Relaxed surfaces of SnP2S7 (C2)

Miller indices refer to the conventional cell with roughly a = 8.7 Å, b = 9.5 Å, c = 6.5 Å, beta = 98.0°. A slab's termination, or an adsorbate's site, needn't be the most stable one. Unless it was free, the lattice is the bulk crystal's, which may come from another functional.

A (001) slab (6 P, 21 S and 3 Sn atoms), relaxed in r2SCAN+rVV10:
30
Lattice="6.4737 0 0 -0.6977 6.436 0 0 0 30.0262" pbc="T T F"
S 1.32 1.134 6.905
S 4.485 0.385 7.17
S -0.38 4.135 7.7
P 2.883 1.064 8.207
S 3.02 3.109 8.746
Sn 6.457 0.037 8.762
P 5.032 3.468 9.291
S 1.644 6.398 9.821
S 5.876 1.958 10.347
S 4.785 5.014 10.593
S 0.734 0.49 13.175
S 3.194 6.179 13.426
S 5.497 3.477 13.946
P 2.298 0.418 14.478
S 2.43 2.462 15.013
Sn 5.168 5.815 15.013
P 4.448 2.814 15.548
S 1.054 5.741 16.08
S 5.291 1.303 16.601
S 4.208 4.362 16.851
S -0.551 6.282 19.433
S 2.605 5.527 19.679
S 4.906 2.82 20.206
P 1.013 6.203 20.735
S 1.851 1.807 21.28
Sn 4.578 5.156 21.264
P 3.869 2.162 21.819
S 0.464 5.076 22.326
S 4.717 0.643 22.856
S 3.632 3.709 23.121

A (001) slab (8 P, 28 S and 4 Sn atoms), relaxed in r2SCAN+rVV10 with the first 14 atoms held:
40
Lattice="6.4737 0 0 -0.6977 6.436 0 0 0 36.097" pbc="T T F"
P 2.304 0.416 14.499
S 2.442 2.451 15.013
Sn 5.172 5.812 15.013
P 4.451 2.809 15.527
S 1.045 5.74 16.086
S 5.297 1.306 16.577
S 4.203 4.36 16.815
S -0.543 6.286 19.282
S 2.611 5.526 19.52
S 4.916 2.84 20.011
P 1.026 6.206 20.57
S 1.862 1.805 21.084
Sn 4.592 5.166 21.084
P 3.871 2.162 21.598
S 1.29 1.104 6.906
S 4.456 0.356 7.171
S -0.41 4.103 7.702
P 2.853 1.035 8.207
S 2.99 3.079 8.749
Sn 6.427 0.005 8.763
P 5.003 3.437 9.295
S 1.615 6.366 9.82
S 5.847 1.926 10.35
S 4.758 4.985 10.595
S 0.742 0.49 13.188
S 3.191 6.17 13.437
S 5.498 3.474 13.927
S 0.477 5.093 22.17
S 4.72 0.66 22.66
S 3.629 3.707 22.909
S 5.369 5.666 25.502
S 2.054 4.913 25.747
S 4.355 2.206 26.277
P 0.461 5.589 26.802
S 1.298 1.193 27.348
Sn 4.026 4.543 27.334
P 3.315 1.549 27.89
S -0.086 4.463 28.395
S 4.163 0.029 28.926
S 3.078 3.096 29.191
